Relaxed structures from a DFT study of one impact of a neutral 14 eV Ar atom on graphite(0001); on a line that passes 1.90 Å from C at the top and 0.92 Å from C at the top

They can include metastable forms, forms that only their symmetry keeps from distorting, and reference structures, such as a clean host or a free molecule. Many lattices were held, and may come from another functional. Learned potentials proposed many of the starting structures, and made any amorphous part.

A slab (186 C atoms), relaxed in r2SCAN with the first 62 atoms held:
186
Lattice="-8.5915 -10.6292 0 13.501 -2.1258 0 0 0 20.7" pbc="T T F"
C -2.455 -11.338 2
C 0 -11.338 2
C 2.455 -11.338 2
C 4.909 -11.338 2
C -6.137 -10.629 2
C -3.682 -10.629 2
C -1.227 -10.629 2
C 1.227 -10.629 2
C 3.682 -10.629 2
C 6.137 -10.629 2
C -6.137 -9.212 2
C -3.682 -9.212 2
C -1.227 -9.212 2
C 1.227 -9.212 2
C 3.682 -9.212 2
C 6.137 -9.212 2
C -4.909 -8.503 2
C -2.455 -8.503 2
C 0 -8.503 2
C 2.455 -8.503 2
C 4.909 -8.503 2
C 7.364 -8.503 2
C -4.909 -7.086 2
C -2.455 -7.086 2
C 0 -7.086 2
C 2.455 -7.086 2
C 4.909 -7.086 2
C 7.364 -7.086 2
C -3.682 -6.378 2
C -1.227 -6.378 2
C 1.227 -6.378 2
C 3.682 -6.378 2
C 6.137 -6.378 2
C 8.592 -6.378 2
C -3.682 -4.96 2
C -1.227 -4.96 2
C 1.227 -4.96 2
C 3.682 -4.96 2
C 6.137 -4.96 2
C 8.592 -4.96 2
C 11.046 -4.96 2
C -2.455 -4.252 2
C 0 -4.252 2
C 2.455 -4.252 2
C 4.909 -4.252 2
C 7.364 -4.252 2
C 9.819 -4.252 2
C 0 -2.834 2
C 2.455 -2.834 2
C 4.91 -2.834 2
C 7.364 -2.834 2
C 9.819 -2.834 2
C 12.274 -2.834 2
C -1.227 -2.126 2
C 1.227 -2.126 2
C 3.682 -2.126 2
C 6.137 -2.126 2
C 8.592 -2.126 2
C 11.046 -2.126 2
C 1.227 -0.709 2
C 3.682 -0.709 2
C 0 0 2
C 1.227 -12.046 5.342
C 3.682 -12.046 5.342
C -6.137 -10.629 5.342
C -3.682 -10.629 5.342
C -1.227 -10.629 5.342
C 1.227 -10.629 5.342
C 3.682 -10.629 5.342
C 6.137 -10.629 5.342
C -7.364 -9.921 5.342
C -4.909 -9.921 5.342
C -2.455 -9.921 5.342
C 0 -9.921 5.342
C 2.455 -9.921 5.342
C 4.91 -9.921 5.342
C -4.909 -8.503 5.342
C -2.455 -8.503 5.342
C 0 -8.503 5.342
C 2.455 -8.503 5.342
C 4.909 -8.503 5.342
C 7.364 -8.503 5.342
C -6.137 -7.795 5.342
C -3.682 -7.795 5.342
C -1.227 -7.795 5.342
C 1.227 -7.795 5.342
C 3.682 -7.795 5.342
C 6.137 -7.795 5.342
C 8.592 -7.795 5.342
C -3.682 -6.378 5.342
C -1.227 -6.378 5.342
C 1.227 -6.378 5.342
C 3.682 -6.378 5.342
C 6.137 -6.378 5.342
C 8.592 -6.378 5.342
C -2.455 -5.669 5.342
C 0 -5.669 5.342
C 2.455 -5.669 5.342
C 4.909 -5.669 5.342
C 7.364 -5.669 5.342
C 9.819 -5.669 5.342
C -2.455 -4.252 5.342
C 0 -4.252 5.342
C 2.455 -4.252 5.342
C 4.909 -4.252 5.342
C 7.364 -4.252 5.342
C 9.819 -4.252 5.342
C -1.227 -3.543 5.342
C 1.227 -3.543 5.342
C 3.682 -3.543 5.342
C 6.137 -3.543 5.342
C 8.592 -3.543 5.342
C 11.046 -3.543 5.342
C -1.227 -2.126 5.342
C 1.227 -2.126 5.342
C 3.682 -2.126 5.342
C 6.137 -2.126 5.342
C 8.592 -2.126 5.342
C 11.046 -2.126 5.342
C 0 -1.417 5.342
C 2.455 -1.417 5.342
C 4.909 -1.417 5.342
C 7.364 -1.417 5.342
C 0 0 5.342
C -2.458 -11.339 8.709
C -0.003 -11.339 8.709
C 2.452 -11.339 8.709
C 4.906 -11.339 8.709
C -6.14 -10.631 8.709
C -3.685 -10.631 8.709
C -1.23 -10.631 8.709
C 1.224 -10.631 8.709
C 3.679 -10.631 8.709
C 6.134 -10.631 8.709
C -6.14 -9.213 8.709
C -3.685 -9.213 8.709
C -1.23 -9.213 8.709
C 1.224 -9.213 8.709
C 3.679 -9.213 8.709
C 6.134 -9.213 8.709
C -4.913 -8.505 8.709
C -2.458 -8.505 8.709
C -0.003 -8.505 8.709
C 2.452 -8.505 8.709
C 4.906 -8.505 8.709
C 7.361 -8.505 8.709
C -4.913 -7.087 8.709
C -2.458 -7.087 8.709
C -0.003 -7.087 8.709
C 2.452 -7.087 8.709
C 4.906 -7.087 8.709
C 7.361 -7.087 8.709
C -3.685 -6.379 8.709
C -1.23 -6.379 8.709
C 1.224 -6.379 8.709
C 3.679 -6.379 8.709
C 6.134 -6.379 8.709
C 8.588 -6.379 8.709
C -3.685 -4.962 8.709
C -1.23 -4.962 8.709
C 1.224 -4.962 8.709
C 3.679 -4.962 8.709
C 6.134 -4.962 8.709
C 8.588 -4.962 8.709
C 11.043 -4.962 8.709
C -2.458 -4.253 8.709
C -0.003 -4.253 8.709
C 2.452 -4.253 8.709
C 4.906 -4.253 8.709
C 7.361 -4.253 8.709
C 9.816 -4.253 8.709
C -0.003 -2.836 8.709
C 2.452 -2.836 8.709
C 4.906 -2.836 8.709
C 7.361 -2.836 8.709
C 9.816 -2.836 8.709
C 12.271 -2.836 8.709
C -1.23 -2.127 8.709
C 1.224 -2.127 8.709
C 3.679 -2.127 8.709
C 6.134 -2.127 8.709
C 8.588 -2.127 8.709
C 11.043 -2.127 8.709
C 13.498 -2.127 8.709
C 1.224 -0.71 8.709
C 3.679 -0.71 8.709
